Relaxed structures from a DFT study of gaseous Mg(O2CH)2; name: bis(formato)magnesium

They can include metastable forms and fragments. An ion may have rearranged or come apart. Learned potentials proposed many of the starting structures.

The neutral form of Mg(O2CH)2 (2 C, 2 H, 1 Mg and 4 O atoms, singlet), relaxed in ωB97X-D3(BJ):
9
pbc="F F F"
Mg -0.002 -0.002 -0.001
O 1.111 -1.304 -1.064
C 1.366 -0.334 -1.833
O 0.883 0.814 -1.618
H 2.019 -0.491 -2.702
O -0.117 0.495 1.949
C -1.366 0.335 1.833
O -1.88 -0.008 0.731
H -2.014 0.496 2.705

The cation of Mg(O2CH)2 (2 C, 2 H, 1 Mg and 4 O atoms, charge +1, doublet), relaxed in ωB97X-D3(BJ):
9
pbc="F F F"
Mg -0.233 0.053 0.363
O 2.128 0.142 -2.811
C 1.454 -0.733 -2.175
O 0.779 -0.508 -1.174
H 1.556 -1.732 -2.645
O -1.908 0.857 0.973
C -1.445 0.707 2.147
O -0.297 0.188 2.311
H -2.033 1.025 3.013

The anion of Mg(O2CH)2 (2 C, 2 H, 1 Mg and 4 O atoms, charge -1, doublet), relaxed in ωB97X-D3(BJ):
9
pbc="F F F"
Mg 0.891 -0.166 0.655
O 1.157 -1.336 -1.174
C 1.073 -0.244 -1.781
O 0.905 0.859 -1.195
H 1.154 -0.241 -2.886
O -0.47 1.21 1.679
C -1.315 0.289 1.604
O -1.07 -0.827 1.072
H -2.325 0.456 2.026
